Relaxed structures: MgS0.75Te0.25/Hg0.3125Zn0.6875S0.5Se0.5 on GaAs(001)

Each layer is strained to the substrate's lattice, and an alloy is one quasirandom cell.

A superlattice of the two layers (Hg9Mg24S30Se12Te6Zn15), relaxed in r2SCAN:
96
Lattice="7.9917 0 0 0 7.9917 0 0 0 35.2985" pbc="T T T"
Mg 0.166 3.937 0.747
Mg 3.826 4.01 0.787
Mg 7.974 0.063 0.9
Mg 3.992 7.95 0.916
S 1.97 0.026 2.312
S 1.976 3.942 2.34
S 6.005 0.045 2.362
Te 6.014 3.98 2.364
Mg 1.837 5.986 3.641
Mg 2.004 1.976 3.806
Mg 6.173 6.174 3.899
Mg 5.991 1.848 4.045
S 0.087 1.973 5.342
S 3.916 1.984 5.352
S 0.099 6.011 5.351
Te 3.919 6.008 5.353
Mg 0.171 3.991 6.759
Mg 0.203 7.989 6.777
Mg 3.845 3.826 6.939
Mg 3.838 0.17 6.953
S 1.966 0.022 8.445
Te 6.058 0.011 8.456
S 1.959 3.976 8.457
Te 6.048 3.995 8.48
Mg 1.972 1.975 9.883
Mg 2 6.021 9.857
Mg 6.003 1.992 10.278
Mg 6.004 6.01 10.275
S 3.876 1.937 11.449
S 0.117 1.953 11.461
S 0.129 6.052 11.478
S 3.881 6.056 11.462
Mg 3.792 3.992 12.742
Mg 0.199 3.984 12.757
Mg 0.062 0.034 12.95
Mg 3.949 0.008 12.979
S 6.022 0.061 14.346
Te 5.987 3.937 14.291
S 1.984 0.038 14.444
S 2 3.945 14.353
Mg 1.876 5.949 15.702
Mg 6.162 6.14 15.811
Mg 2.013 2.032 15.883
Mg 5.985 1.856 16.034
S 0.046 2.108 17.323
S 0.047 5.842 17.287
S 3.952 2.005 17.411
Te 3.987 5.994 17.383
Zn 7.964 3.986 18.732
Hg 0.139 7.95 18.726
Zn 3.957 0.15 18.794
Zn 4.039 3.853 18.852
S 6.027 3.931 20.068
Se 5.929 0.048 20.167
Se 1.987 4.084 20.224
Se 2.154 7.921 20.384
Hg 5.901 5.9 21.689
Hg 5.977 2.07 21.827
Zn 2.117 5.955 21.824
Hg 1.966 2.068 21.901
Se 0.085 6.104 23.19
S 3.918 5.956 23.317
S 7.942 1.92 23.403
S 4.012 2.021 23.441
Zn 4.026 7.967 24.602
Zn 7.912 0.029 24.711
Zn 3.978 4.014 24.653
Hg 7.983 4.037 24.817
Se 2.01 0.002 26.023
S 5.938 7.99 26.002
S 2.17 3.982 26.108
S 5.801 3.996 26.096
Zn 5.861 1.983 27.337
Zn 5.914 6.013 27.285
Zn 2.093 2.04 27.4
Zn 2.051 5.935 27.36
Se 7.963 2.134 28.628
Se 7.958 5.848 28.609
S 3.992 2.008 28.788
Se 4.01 6.005 28.799
Zn 4.017 0.079 30.099
Hg 0.061 7.977 30.126
Zn 4.042 3.943 30.154
Zn 7.915 4.003 30.208
S 5.965 3.97 31.485
Se 5.892 0.029 31.607
Se 2.002 4.102 31.559
Se 2.167 7.89 31.663
Hg 2.018 2.023 33.168
Hg 5.933 2.091 33.231
Hg 5.908 5.907 33.174
Zn 2.087 5.98 33.159
Se 0.129 6.026 34.616
S 0.002 1.967 34.714
S 3.848 5.997 34.693
S 3.967 1.967 34.831
